Relaxed structures from a DFT study of an adlayer of atomic N on W(110)

They can include metastable forms and reference structures, such as a clean host or a free molecule. Learned potentials proposed many of the starting structures, and made any amorphous part.

A slab (NW64), relaxed in rev-vdW-DF2 with the first 32 atoms held:
65
Lattice="10.9878 0 0 -3.6626 10.3594 0 0 0 22.5" pbc="T T F"
W 0 0 6
W 2.747 0 6
W 5.494 0 6
W 8.241 0 6
W -0.916 2.59 6
W 1.831 2.59 6
W 4.578 2.59 6
W 7.325 2.59 6
W -1.831 5.18 6
W 0.916 5.18 6
W 3.663 5.18 6
W 6.41 5.18 6
W -2.747 7.769 6
W 0 7.769 6
W 2.747 7.769 6
W 5.494 7.769 6
W 0.916 1.295 8.243
W 3.663 1.295 8.243
W 6.41 1.295 8.243
W 9.156 1.295 8.243
W 0 3.885 8.243
W 2.747 3.885 8.243
W 5.494 3.885 8.243
W 8.241 3.885 8.243
W -0.916 6.475 8.243
W 1.831 6.475 8.243
W 4.578 6.475 8.243
W 7.325 6.475 8.243
W -1.831 9.064 8.243
W 0.916 9.064 8.243
W 3.663 9.064 8.243
W 6.41 9.064 8.243
W 0 -0.001 10.49
W 5.487 -0.001 10.497
W 8.239 0.001 10.488
W -0.916 2.591 10.486
W 1.834 2.585 10.496
W 4.58 2.589 10.488
W 7.323 2.597 10.497
W -1.828 5.177 10.492
W 0.918 5.178 10.486
W 3.669 5.179 10.496
W 6.424 5.186 10.47
W -2.745 7.768 10.495
W 0.004 7.767 10.492
W 2.745 7.769 10.486
W 5.494 7.77 10.49
W -0.917 10.343 10.47
W 0.911 1.292 12.636
W 4.58 6.479 12.636
W 6.487 1.24 12.656
W 3.672 1.309 12.716
W 9.158 1.295 12.661
W -0.002 3.884 12.66
W 2.688 3.927 12.697
W 5.484 3.871 12.716
W 8.239 3.88 12.663
W -0.913 6.473 12.661
W 1.831 6.477 12.66
W 7.332 6.464 12.651
W -1.819 9.061 12.651
W 0.919 9.068 12.663
W 3.663 9.063 12.661
W 6.417 9.059 12.653
N 4.14 2.899 13.803

A slab (NW64), relaxed in rev-vdW-DF2 with the first 32 atoms held:
65
Lattice="10.9878 0 0 -3.6626 10.3594 0 0 0 22.5" pbc="T T F"
W 0 0 6
W 2.747 0 6
W 5.494 0 6
W 8.241 0 6
W -0.916 2.59 6
W 1.831 2.59 6
W 4.578 2.59 6
W 7.325 2.59 6
W -1.831 5.18 6
W 0.916 5.18 6
W 3.663 5.18 6
W 6.41 5.18 6
W -2.747 7.769 6
W 0 7.769 6
W 2.747 7.769 6
W 5.494 7.769 6
W 0.916 1.295 8.243
W 3.663 1.295 8.243
W 6.41 1.295 8.243
W 9.156 1.295 8.243
W 0 3.885 8.243
W 2.747 3.885 8.243
W 5.494 3.885 8.243
W 8.241 3.885 8.243
W -0.916 6.475 8.243
W 1.831 6.475 8.243
W 4.578 6.475 8.243
W 7.325 6.475 8.243
W -1.831 9.064 8.243
W 0.916 9.064 8.243
W 3.663 9.064 8.243
W 6.41 9.064 8.243
W 2.748 0.001 10.491
W 10.987 -0.001 10.486
W 1.829 2.592 10.488
W 4.578 2.589 10.49
W 7.324 2.574 10.47
W 10.065 2.59 10.497
W -1.829 5.178 10.487
W 0.914 5.187 10.497
W 3.663 5.181 10.486
W 6.412 5.174 10.496
W -2.741 7.769 10.496
W 0.015 7.777 10.47
W 2.751 7.767 10.492
W 5.497 7.768 10.487
W 1.833 10.358 10.495
W 4.583 10.357 10.493
W 5.489 3.883 12.636
W -1.828 9.069 12.636
W 0.916 1.295 12.661
W 3.671 1.29 12.653
W 6.422 1.292 12.651
W 9.16 1.298 12.663
W 0.077 3.831 12.657
W 2.749 3.886 12.661
W 8.25 3.898 12.714
W -0.925 6.462 12.714
W 1.831 6.471 12.663
W 4.576 6.474 12.66
W 7.267 6.516 12.698
W 0.923 9.055 12.651
W 3.666 9.064 12.661
W 6.41 9.067 12.66
N 8.722 5.488 13.802

A slab (N6W64), relaxed in rev-vdW-DF2 with the first 32 atoms held:
70
Lattice="10.9878 0 0 -3.6626 10.3594 0 0 0 22.5" pbc="T T F"
W 0 0 6
W 2.747 0 6
W 5.494 0 6
W 8.241 0 6
W -0.916 2.59 6
W 1.831 2.59 6
W 4.578 2.59 6
W 7.325 2.59 6
W -1.831 5.18 6
W 0.916 5.18 6
W 3.663 5.18 6
W 6.41 5.18 6
W -2.747 7.769 6
W 0 7.769 6
W 2.747 7.769 6
W 5.494 7.769 6
W 0.916 1.295 8.243
W 3.663 1.295 8.243
W 6.41 1.295 8.243
W 9.156 1.295 8.243
W 0 3.885 8.243
W 2.747 3.885 8.243
W 5.494 3.885 8.243
W 8.241 3.885 8.243
W -0.916 6.475 8.243
W 1.831 6.475 8.243
W 4.578 6.475 8.243
W 7.325 6.475 8.243
W -1.831 9.064 8.243
W 0.916 9.064 8.243
W 3.663 9.064 8.243
W 6.41 9.064 8.243
W -1.831 5.18 10.424
W 0 0 10.464
W 2.738 0.015 10.505
W 5.494 0 10.458
W 1.826 2.639 10.454
W 4.588 2.58 10.489
W 7.317 2.551 10.49
W 10.059 2.591 10.542
W 0.871 5.205 10.485
W 3.663 5.18 10.504
W 6.454 5.154 10.486
W 5.499 7.721 10.455
W -2.733 7.769 10.542
W 0.008 7.809 10.49
W 2.737 7.78 10.489
W 4.587 10.344 10.505
W 6.476 1.16 12.733
W 3.701 1.38 12.707
W 0.991 1.525 12.663
W 2.641 3.943 12.673
W 5.426 3.892 12.7
W -0.083 4.014 12.678
W 7.409 6.345 12.678
W 4.684 6.417 12.673
W 1.899 6.467 12.7
W 6.334 8.834 12.663
W 3.624 8.98 12.706
W 0.849 9.2 12.734
W 9.336 1.072 12.779
W 8.131 3.632 12.768
W -0.806 6.727 12.769
W -2.01 9.288 12.779
N -1.831 5.18 13.479
N 0 0 13.568
N 7.895 1.978 13.825
N 4.114 2.991 13.814
N 3.209 7.371 13.814
N -0.57 8.381 13.826

A slab (N6W64), relaxed in rev-vdW-DF2 with the first 32 atoms held:
70
Lattice="10.9878 0 0 -3.6626 10.3594 0 0 0 22.5" pbc="T T F"
W 0 0 6
W 2.747 0 6
W 5.494 0 6
W 8.241 0 6
W -0.916 2.59 6
W 1.831 2.59 6
W 4.578 2.59 6
W 7.325 2.59 6
W -1.831 5.18 6
W 0.916 5.18 6
W 3.663 5.18 6
W 6.41 5.18 6
W -2.747 7.769 6
W 0 7.769 6
W 2.747 7.769 6
W 5.494 7.769 6
W 0.916 1.295 8.243
W 3.663 1.295 8.243
W 6.41 1.295 8.243
W 9.156 1.295 8.243
W 0 3.885 8.243
W 2.747 3.885 8.243
W 5.494 3.885 8.243
W 8.241 3.885 8.243
W -0.916 6.475 8.243
W 1.831 6.475 8.243
W 4.578 6.475 8.243
W 7.325 6.475 8.243
W -1.831 9.064 8.243
W 0.916 9.064 8.243
W 3.663 9.064 8.243
W 6.41 9.064 8.243
W -0.001 0.014 10.428
W 3.666 5.172 10.433
W 9.148 5.192 10.45
W -0.001 7.814 10.446
W 2.721 0.03 10.5
W 5.485 0 10.479
W 7.346 2.534 10.47
W 1.822 2.636 10.475
W 4.589 2.591 10.479
W 6.433 5.144 10.52
W 0.902 5.218 10.524
W 5.501 7.713 10.464
W 2.743 7.751 10.481
W 8.238 7.771 10.544
W 4.601 10.334 10.52
W -0.908 2.591 10.584
W 3.677 1.374 12.641
W 5.426 3.837 12.592
W 1.871 6.557 12.647
W 3.671 8.979 12.571
W 2.722 3.964 12.707
W 4.606 6.39 12.725
W -0.781 6.741 12.684
W 0.931 9.129 12.715
W -1.902 9.203 12.654
W 9.347 1.001 12.794
W 1.049 1.554 12.785
W 8.131 3.581 12.766
W -0.169 4.133 12.763
W 7.531 6.223 12.801
W 6.353 8.757 12.761
W 6.436 1.184 12.879
N -1.821 5.181 13.503
N -3.616 10.315 13.499
N 1.245 3.221 13.817
N 6.069 7.117 13.824
N 4.94 0.354 13.861
N 7.969 1.941 13.859

A slab (N6W64), relaxed in rev-vdW-DF2 with the first 32 atoms held:
70
Lattice="10.9878 0 0 -3.6626 10.3594 0 0 0 22.5" pbc="T T F"
W 0 0 6
W 2.747 0 6
W 5.494 0 6
W 8.241 0 6
W -0.916 2.59 6
W 1.831 2.59 6
W 4.578 2.59 6
W 7.325 2.59 6
W -1.831 5.18 6
W 0.916 5.18 6
W 3.663 5.18 6
W 6.41 5.18 6
W -2.747 7.769 6
W 0 7.769 6
W 2.747 7.769 6
W 5.494 7.769 6
W 0.916 1.295 8.243
W 3.663 1.295 8.243
W 6.41 1.295 8.243
W 9.156 1.295 8.243
W 0 3.885 8.243
W 2.747 3.885 8.243
W 5.494 3.885 8.243
W 8.241 3.885 8.243
W -0.916 6.475 8.243
W 1.831 6.475 8.243
W 4.578 6.475 8.243
W 7.325 6.475 8.243
W -1.831 9.064 8.243
W 0.916 9.064 8.243
W 3.663 9.064 8.243
W 6.41 9.064 8.243
W 0.001 0.01 10.45
W 8.272 0.011 10.504
W -0.896 2.595 10.522
W 1.861 2.62 10.453
W 4.605 2.57 10.49
W 7.34 2.582 10.488
W -1.828 5.184 10.451
W 0.896 5.189 10.489
W 3.652 5.162 10.469
W 6.43 5.176 10.468
W -0.018 7.777 10.51
W 2.737 7.764 10.491
W 5.466 7.751 10.482
W 8.224 7.788 10.542
W 1.825 10.342 10.47
W -0.926 10.356 10.511
W 6.515 1.219 12.706
W 3.717 1.345 12.716
W 1.027 1.51 12.65
W 8.271 3.812 12.699
W 2.719 3.945 12.695
W 5.452 3.894 12.689
W 0.023 3.96 12.652
W 7.389 6.331 12.658
W 4.616 6.356 12.713
W -0.931 6.535 12.719
W 1.889 6.469 12.719
W 3.55 9.087 12.697
W 9.347 1.148 12.797
W 6.249 8.813 12.782
W 0.791 9.098 12.773
W -2.037 9.245 12.771
N 10.968 0.014 13.533
N 7.886 2.167 13.763
N 4.203 2.922 13.818
N 2.343 8.061 13.81
N -0.674 8.195 13.777
N 5.939 7.214 13.87

A slab (N8W64), relaxed in rev-vdW-DF2 with the first 32 atoms held:
72
Lattice="10.9878 0 0 -3.6626 10.3594 0 0 0 22.5" pbc="T T F"
W 0 0 6
W 2.747 0 6
W 5.494 0 6
W 8.241 0 6
W -0.916 2.59 6
W 1.831 2.59 6
W 4.578 2.59 6
W 7.325 2.59 6
W -1.831 5.18 6
W 0.916 5.18 6
W 3.663 5.18 6
W 6.41 5.18 6
W -2.747 7.769 6
W 0 7.769 6
W 2.747 7.769 6
W 5.494 7.769 6
W 0.916 1.295 8.243
W 3.663 1.295 8.243
W 6.41 1.295 8.243
W 9.156 1.295 8.243
W 0 3.885 8.243
W 2.747 3.885 8.243
W 5.494 3.885 8.243
W 8.241 3.885 8.243
W -0.916 6.475 8.243
W 1.831 6.475 8.243
W 4.578 6.475 8.243
W 7.325 6.475 8.243
W -1.831 9.064 8.243
W 0.916 9.064 8.243
W 3.663 9.064 8.243
W 6.41 9.064 8.243
W 0 0 10.429
W 5.494 0 10.448
W -1.831 5.18 10.431
W 2.725 0.017 10.502
W 1.831 2.636 10.475
W 4.586 2.591 10.48
W 7.328 2.552 10.486
W 0.885 5.197 10.491
W 3.663 5.18 10.454
W 6.441 5.162 10.491
W 5.495 7.722 10.475
W -0.002 7.807 10.485
W 2.74 7.768 10.48
W 4.601 10.342 10.502
W -0.914 2.591 10.575
W 8.24 7.768 10.575
W 6.468 1.15 12.735
W 3.736 1.35 12.673
W 1.007 1.584 12.732
W 5.446 3.86 12.677
W 2.705 3.977 12.739
W 4.623 6.381 12.739
W 1.882 6.498 12.677
W 6.32 8.773 12.732
W 3.59 9.007 12.673
W 0.859 9.208 12.734
W 9.323 1.024 12.774
W 8.131 3.572 12.764
W -0.161 4.145 12.768
W 7.489 6.213 12.768
W -0.803 6.786 12.764
W -1.996 9.333 12.774
N 0.001 -0.001 13.49
N -1.83 5.179 13.456
N 7.89 1.943 13.834
N 4.24 2.867 13.816
N 1.235 3.203 13.818
N 6.093 7.154 13.819
N 3.089 7.489 13.816
N -0.562 8.415 13.834

A slab (N8W64), relaxed in rev-vdW-DF2 with the first 32 atoms held:
72
Lattice="10.9878 0 0 -3.6626 10.3594 0 0 0 22.5" pbc="T T F"
W 0 0 6
W 2.747 0 6
W 5.494 0 6
W 8.241 0 6
W -0.916 2.59 6
W 1.831 2.59 6
W 4.578 2.59 6
W 7.325 2.59 6
W -1.831 5.18 6
W 0.916 5.18 6
W 3.663 5.18 6
W 6.41 5.18 6
W -2.747 7.769 6
W 0 7.769 6
W 2.747 7.769 6
W 5.494 7.769 6
W 0.916 1.295 8.243
W 3.663 1.295 8.243
W 6.41 1.295 8.243
W 9.156 1.295 8.243
W 0 3.885 8.243
W 2.747 3.885 8.243
W 5.494 3.885 8.243
W 8.241 3.885 8.243
W -0.916 6.475 8.243
W 1.831 6.475 8.243
W 4.578 6.475 8.243
W 7.325 6.475 8.243
W -1.831 9.064 8.243
W 0.916 9.064 8.243
W 3.663 9.064 8.243
W 6.41 9.064 8.243
W 0 0 10.429
W 5.494 0 10.448
W -1.831 5.18 10.431
W 2.725 0.017 10.502
W 1.831 2.637 10.475
W 4.586 2.591 10.48
W 7.328 2.552 10.485
W 0.884 5.198 10.491
W 3.663 5.18 10.453
W 6.441 5.162 10.491
W 5.494 7.722 10.475
W -0.003 7.807 10.485
W 2.739 7.768 10.48
W 4.601 10.342 10.502
W -0.914 2.591 10.575
W 8.239 7.768 10.575
W 6.467 1.151 12.734
W 3.736 1.352 12.673
W 1.006 1.585 12.731
W 5.445 3.86 12.677
W 2.704 3.978 12.739
W 4.621 6.382 12.739
W 1.88 6.499 12.677
W 6.319 8.774 12.731
W 3.59 9.008 12.673
W 0.858 9.209 12.734
W 9.322 1.024 12.774
W 8.13 3.573 12.764
W -0.162 4.146 12.768
W 7.487 6.213 12.768
W -0.805 6.786 12.764
W -1.997 9.335 12.774
N 0 0 13.489
N -1.831 5.18 13.455
N 7.889 1.944 13.833
N 4.236 2.87 13.816
N 1.234 3.204 13.818
N 6.091 7.155 13.818
N 3.089 7.489 13.816
N -0.564 8.416 13.833

A slab (N8W64), relaxed in rev-vdW-DF2 with the first 32 atoms held:
72
Lattice="10.9878 0 0 -3.6626 10.3594 0 0 0 22.5" pbc="T T F"
W 0 0 6
W 2.747 0 6
W 5.494 0 6
W 8.241 0 6
W -0.916 2.59 6
W 1.831 2.59 6
W 4.578 2.59 6
W 7.325 2.59 6
W -1.831 5.18 6
W 0.916 5.18 6
W 3.663 5.18 6
W 6.41 5.18 6
W -2.747 7.769 6
W 0 7.769 6
W 2.747 7.769 6
W 5.494 7.769 6
W 0.916 1.295 8.243
W 3.663 1.295 8.243
W 6.41 1.295 8.243
W 9.156 1.295 8.243
W 0 3.885 8.243
W 2.747 3.885 8.243
W 5.494 3.885 8.243
W 8.241 3.885 8.243
W -0.916 6.475 8.243
W 1.831 6.475 8.243
W 4.578 6.475 8.243
W 7.325 6.475 8.243
W -1.831 9.064 8.243
W 0.916 9.064 8.243
W 3.663 9.064 8.243
W 6.41 9.064 8.243
W 5.497 0.013 10.45
W 3.666 5.192 10.45
W 9.152 5.178 10.431
W 7.321 10.358 10.431
W 2.714 0.014 10.487
W 7.324 2.547 10.485
W 1.83 2.629 10.473
W 4.574 2.595 10.482
W 0.883 5.194 10.487
W 6.431 5.162 10.507
W 5.493 7.727 10.485
W -0.001 7.808 10.473
W 2.743 7.774 10.482
W 4.6 10.341 10.507
W 10.07 2.586 10.575
W 8.239 7.766 10.575
W 3.721 1.32 12.676
W 1.024 1.604 12.75
W 8.146 3.599 12.743
W 5.427 3.838 12.685
W 2.687 4.025 12.698
W 1.89 6.5 12.676
W -0.808 6.784 12.75
W 6.315 8.778 12.743
W 3.596 9.018 12.685
W 0.855 9.204 12.698
W 9.312 1.04 12.774
W 6.452 1.2 12.767
W -0.171 4.155 12.772
W 7.481 6.22 12.774
W 4.62 6.38 12.767
W -2.002 9.334 12.772
N -0.001 0.016 13.476
N -1.832 5.195 13.476
N 7.92 1.982 13.835
N 4.898 2.328 13.824
N 1.274 3.233 13.817
N 6.088 7.162 13.835
N 3.067 7.507 13.824
N -0.557 8.413 13.817

A slab (N8W64), relaxed in rev-vdW-DF2 with the first 32 atoms held:
72
Lattice="10.9878 0 0 -3.6626 10.3594 0 0 0 22.5" pbc="T T F"
W 0 0 6
W 2.747 0 6
W 5.494 0 6
W 8.241 0 6
W -0.916 2.59 6
W 1.831 2.59 6
W 4.578 2.59 6
W 7.325 2.59 6
W -1.831 5.18 6
W 0.916 5.18 6
W 3.663 5.18 6
W 6.41 5.18 6
W -2.747 7.769 6
W 0 7.769 6
W 2.747 7.769 6
W 5.494 7.769 6
W 0.916 1.295 8.243
W 3.663 1.295 8.243
W 6.41 1.295 8.243
W 9.156 1.295 8.243
W 0 3.885 8.243
W 2.747 3.885 8.243
W 5.494 3.885 8.243
W 8.241 3.885 8.243
W -0.916 6.475 8.243
W 1.831 6.475 8.243
W 4.578 6.475 8.243
W 7.325 6.475 8.243
W -1.831 9.064 8.243
W 0.916 9.064 8.243
W 3.663 9.064 8.243
W 6.41 9.064 8.243
W 4.538 2.567 10.448
W 0.902 5.174 10.421
W 6.396 5.184 10.445
W 0.004 0.003 10.472
W 2.754 0.004 10.499
W 5.513 0.002 10.485
W 8.248 0.007 10.472
W 1.797 2.607 10.497
W 7.314 2.601 10.5
W 10.016 2.595 10.464
W 3.648 5.174 10.53
W 0.022 7.748 10.505
W -2.688 7.766 10.465
W 2.789 7.776 10.464
W 5.516 7.76 10.512
W 9.154 5.181 10.59
W 0.845 1.29 12.607
W 6.513 9.062 12.596
W 6.297 1.3 12.69
W 5.27 3.711 12.65
W 2.589 3.894 12.661
W 2.122 6.654 12.747
W 1.004 9.087 12.65
W 3.551 1.294 12.767
W -0.225 3.681 12.766
W 7.926 3.947 12.771
W -0.564 6.41 12.773
W 4.891 6.381 12.777
W 7.61 6.663 12.794
W 3.801 9.069 12.799
W 9.048 1.271 12.859
W -1.731 9.085 12.868
N 0.982 5.15 13.43
N 6.418 5.17 13.499
N 5.122 0.216 13.808
N 9.263 2.981 13.844
N 3.578 7.382 13.842
N 2.135 0.403 13.862
N -1.887 7.384 13.867
N 5.251 9.972 13.866

A slab (N10W64), relaxed in rev-vdW-DF2 with the first 32 atoms held:
74
Lattice="10.9878 0 0 -3.6626 10.3594 0 0 0 22.5" pbc="T T F"
W 0 0 6
W 2.747 0 6
W 5.494 0 6
W 8.241 0 6
W -0.916 2.59 6
W 1.831 2.59 6
W 4.578 2.59 6
W 7.325 2.59 6
W -1.831 5.18 6
W 0.916 5.18 6
W 3.663 5.18 6
W 6.41 5.18 6
W -2.747 7.769 6
W 0 7.769 6
W 2.747 7.769 6
W 5.494 7.769 6
W 0.916 1.295 8.243
W 3.663 1.295 8.243
W 6.41 1.295 8.243
W 9.156 1.295 8.243
W 0 3.885 8.243
W 2.747 3.885 8.243
W 5.494 3.885 8.243
W 8.241 3.885 8.243
W -0.916 6.475 8.243
W 1.831 6.475 8.243
W 4.578 6.475 8.243
W 7.325 6.475 8.243
W -1.831 9.064 8.243
W 0.916 9.064 8.243
W 3.663 9.064 8.243
W 6.41 9.064 8.243
W 9.152 5.173 10.426
W 7.32 10.353 10.424
W 2.716 0.013 10.479
W 5.495 0.007 10.487
W 7.335 2.547 10.465
W 1.818 2.638 10.463
W 4.575 2.597 10.477
W 0.885 5.193 10.479
W 3.664 5.187 10.487
W 6.43 5.151 10.517
W 5.504 7.727 10.465
W -0.013 7.817 10.461
W 2.744 7.777 10.477
W 4.598 10.331 10.517
W 10.067 2.586 10.56
W 8.237 7.766 10.56
W 3.661 1.373 12.637
W 1.83 6.553 12.637
W 9.331 1.037 12.745
W 8.162 3.586 12.737
W 5.489 3.77 12.709
W 7.499 6.216 12.746
W 6.33 8.765 12.737
W 3.657 8.95 12.709
W 6.491 1.173 12.846
W 1.002 1.639 12.753
W -0.165 4.193 12.756
W 4.658 6.352 12.844
W -0.83 6.816 12.751
W -1.996 9.372 12.754
W 2.685 4.063 12.857
W 0.853 9.242 12.856
N 0.007 0.022 13.453
N -1.825 5.201 13.457
N 8.003 1.978 13.849
N 4.95 2.151 13.808
N 6.171 7.158 13.849
N 3.118 7.331 13.808
N 1.177 3.251 13.853
N 4.125 4.75 13.91
N -0.654 8.43 13.851
N 2.293 9.93 13.91

A slab (N10W64), relaxed in rev-vdW-DF2 with the first 32 atoms held:
74
Lattice="10.9878 0 0 -3.6626 10.3594 0 0 0 22.5" pbc="T T F"
W 0 0 6
W 2.747 0 6
W 5.494 0 6
W 8.241 0 6
W -0.916 2.59 6
W 1.831 2.59 6
W 4.578 2.59 6
W 7.325 2.59 6
W -1.831 5.18 6
W 0.916 5.18 6
W 3.663 5.18 6
W 6.41 5.18 6
W -2.747 7.769 6
W 0 7.769 6
W 2.747 7.769 6
W 5.494 7.769 6
W 0.916 1.295 8.243
W 3.663 1.295 8.243
W 6.41 1.295 8.243
W 9.156 1.295 8.243
W 0 3.885 8.243
W 2.747 3.885 8.243
W 5.494 3.885 8.243
W 8.241 3.885 8.243
W -0.916 6.475 8.243
W 1.831 6.475 8.243
W 4.578 6.475 8.243
W 7.325 6.475 8.243
W -1.831 9.064 8.243
W 0.916 9.064 8.243
W 3.663 9.064 8.243
W 6.41 9.064 8.243
W 0.914 5.179 10.449
W 6.412 5.18 10.417
W 5.507 0.009 10.463
W 8.245 0.005 10.46
W 10.987 0 10.457
W 1.803 2.594 10.489
W 4.541 2.578 10.466
W 7.314 2.613 10.493
W 10.015 2.598 10.46
W -2.685 7.759 10.451
W 0.022 7.758 10.548
W 2.769 7.779 10.497
W 5.515 7.753 10.494
W -0.895 10.356 10.492
W -1.829 5.179 10.568
W 3.661 5.167 10.551
W 0.807 1.318 12.584
W 6.339 1.27 12.64
W 6.505 9.042 12.568
W 5.264 3.706 12.726
W 2.483 3.895 12.729
W 4.941 6.401 12.748
W 3.508 1.303 12.842
W -0.308 3.664 12.779
W 7.93 3.938 12.754
W 2.179 6.635 12.808
W 7.646 6.658 12.769
W -1.802 9.126 12.842
W 0.999 9.114 12.81
W 3.788 9.074 12.773
W 9.043 1.246 12.872
W -0.55 6.439 12.852
N 0.973 5.063 13.331
N 6.448 5.182 13.475
N 5.118 0.373 13.83
N 3.663 7.386 13.844
N 2.024 0.413 13.867
N 9.213 2.941 13.873
N 3.846 3.015 13.858
N -1.94 7.464 13.86
N 0.752 7.582 13.932
N 5.288 9.936 13.857

A slab (N10W64), relaxed in rev-vdW-DF2 with the first 32 atoms held:
74
Lattice="10.9878 0 0 -3.6626 10.3594 0 0 0 22.5" pbc="T T F"
W 0 0 6
W 2.747 0 6
W 5.494 0 6
W 8.241 0 6
W -0.916 2.59 6
W 1.831 2.59 6
W 4.578 2.59 6
W 7.325 2.59 6
W -1.831 5.18 6
W 0.916 5.18 6
W 3.663 5.18 6
W 6.41 5.18 6
W -2.747 7.769 6
W 0 7.769 6
W 2.747 7.769 6
W 5.494 7.769 6
W 0.916 1.295 8.243
W 3.663 1.295 8.243
W 6.41 1.295 8.243
W 9.156 1.295 8.243
W 0 3.885 8.243
W 2.747 3.885 8.243
W 5.494 3.885 8.243
W 8.241 3.885 8.243
W -0.916 6.475 8.243
W 1.831 6.475 8.243
W 4.578 6.475 8.243
W 7.325 6.475 8.243
W -1.831 9.064 8.243
W 0.916 9.064 8.243
W 3.663 9.064 8.243
W 6.41 9.064 8.243
W -1.822 5.177 10.447
W 7.312 10.357 10.416
W 2.712 0.003 10.471
W 1.823 2.638 10.461
W 4.59 2.592 10.453
W 7.334 2.552 10.461
W 0.888 5.197 10.534
W 3.653 5.201 10.46
W 6.44 5.159 10.462
W 5.494 7.729 10.472
W 0.001 7.795 10.512
W 2.737 7.782 10.489
W 4.583 10.345 10.521
W 1.83 10.358 10.481
W 10.065 2.589 10.557
W 8.227 7.77 10.562
W 3.637 1.358 12.613
W 5.476 3.829 12.64
W 9.304 1.056 12.75
W 0.973 1.65 12.743
W 2.775 3.956 12.706
W 7.442 6.232 12.724
W 4.678 6.362 12.723
W 6.315 8.796 12.74
W 3.644 8.968 12.716
W 6.42 1.168 12.834
W 8.115 3.551 12.752
W 1.906 6.48 12.841
W -0.881 6.866 12.815
W -2.035 9.406 12.757
W -0.136 4.217 12.873
W 0.827 9.256 12.858
N 9.04 5.191 13.342
N 10.963 0.051 13.493
N 4.329 2.743 13.777
N 1.321 3.233 13.828
N 6.13 7.189 13.832
N 3.318 7.353 13.833
N 7.94 1.962 13.856
N 0.459 5.831 13.943
N -0.684 8.502 13.869
N 2.294 9.935 13.911

A slab (N10W64), relaxed in rev-vdW-DF2 with the first 32 atoms held:
74
Lattice="10.9878 0 0 -3.6626 10.3594 0 0 0 22.5" pbc="T T F"
W 0 0 6
W 2.747 0 6
W 5.494 0 6
W 8.241 0 6
W -0.916 2.59 6
W 1.831 2.59 6
W 4.578 2.59 6
W 7.325 2.59 6
W -1.831 5.18 6
W 0.916 5.18 6
W 3.663 5.18 6
W 6.41 5.18 6
W -2.747 7.769 6
W 0 7.769 6
W 2.747 7.769 6
W 5.494 7.769 6
W 0.916 1.295 8.243
W 3.663 1.295 8.243
W 6.41 1.295 8.243
W 9.156 1.295 8.243
W 0 3.885 8.243
W 2.747 3.885 8.243
W 5.494 3.885 8.243
W 8.241 3.885 8.243
W -0.916 6.475 8.243
W 1.831 6.475 8.243
W 4.578 6.475 8.243
W 7.325 6.475 8.243
W -1.831 9.064 8.243
W 0.916 9.064 8.243
W 3.663 9.064 8.243
W 6.41 9.064 8.243
W 4.554 2.59 10.424
W 10.066 2.592 10.431
W 0.964 5.183 10.44
W 5.464 0.005 10.534
W 10.964 0.021 10.481
W 1.834 2.607 10.532
W -1.815 5.177 10.511
W 3.67 5.156 10.485
W 6.443 5.188 10.458
W 0.012 7.775 10.477
W 2.749 7.767 10.48
W 5.487 7.761 10.457
W 8.229 7.794 10.492
W 4.547 10.337 10.482
W -0.968 10.353 10.489
W 7.318 2.584 10.565
W -0.824 6.47 12.586
W 4.641 6.504 12.634
W 8.905 1.157 12.748
W 0.717 1.319 12.691
W 6.126 1.391 12.718
W 5.763 4.098 12.743
W 0.857 8.989 12.706
W 3.405 1.105 12.759
W 3.053 3.818 12.772
W 8.553 3.823 12.762
W 0.276 4.028 12.751
W 7.433 6.498 12.787
W 3.555 9.082 12.842
W 6.355 9.078 12.767
W 1.941 6.462 12.851
W -1.885 9 12.899
N 4.579 2.622 13.432
N -0.908 2.6 13.496
N 7.45 0.454 13.832
N 7.231 4.775 13.832
N 5.128 7.943 13.814
N -3.342 10.107 13.837
N 1.706 4.767 13.857
N -2.101 7.29 13.88
N 2.187 8.062 13.906
N -0.429 9.926 13.918

A slab (N12W64), relaxed in rev-vdW-DF2 with the first 32 atoms held:
76
Lattice="10.9878 0 0 -3.6626 10.3594 0 0 0 22.5" pbc="T T F"
W 0 0 6
W 2.747 0 6
W 5.494 0 6
W 8.241 0 6
W -0.916 2.59 6
W 1.831 2.59 6
W 4.578 2.59 6
W 7.325 2.59 6
W -1.831 5.18 6
W 0.916 5.18 6
W 3.663 5.18 6
W 6.41 5.18 6
W -2.747 7.769 6
W 0 7.769 6
W 2.747 7.769 6
W 5.494 7.769 6
W 0.916 1.295 8.243
W 3.663 1.295 8.243
W 6.41 1.295 8.243
W 9.156 1.295 8.243
W 0 3.885 8.243
W 2.747 3.885 8.243
W 5.494 3.885 8.243
W 8.241 3.885 8.243
W -0.916 6.475 8.243
W 1.831 6.475 8.243
W 4.578 6.475 8.243
W 7.325 6.475 8.243
W -1.831 9.064 8.243
W 0.916 9.064 8.243
W 3.663 9.064 8.243
W 6.41 9.064 8.243
W 7.319 2.542 10.445
W 9.132 5.187 10.438
W -3.639 10.356 10.443
W 2.734 0.018 10.496
W 5.478 0.005 10.479
W -0.914 2.594 10.549
W 1.848 2.64 10.455
W 4.576 2.584 10.458
W 0.894 5.207 10.497
W 3.673 5.165 10.497
W 6.424 5.158 10.494
W 5.505 7.723 10.483
W -0.009 7.815 10.49
W 2.752 7.765 10.481
W 4.6 10.335 10.498
W -2.748 7.769 10.551
W 1.785 6.538 12.646
W 0.925 1.672 12.685
W 8.227 3.469 12.704
W 5.491 3.775 12.741
W -0.165 4.208 12.741
W 3.712 9.006 12.655
W 9.344 0.946 12.757
W 6.441 1.177 12.753
W 3.676 1.399 12.799
W 2.704 4.023 12.835
W 7.34 5.981 12.834
W 4.529 6.393 12.842
W -0.898 6.834 12.798
W 6.401 8.692 12.794
W 0.992 9.132 12.849
W -1.833 9.544 12.825
N -2.743 7.763 13.008
N 0.028 0.028 13.488
N 9.144 5.119 13.452
N 8.021 1.913 13.823
N 1.136 3.214 13.832
N 4.15 2.898 13.884
N 5.902 5.334 13.916
N 3.043 5.634 13.904
N 0.512 7.484 13.911
N 4.97 8.051 13.901
N 2.473 9.961 13.889
N -0.382 10.183 13.915
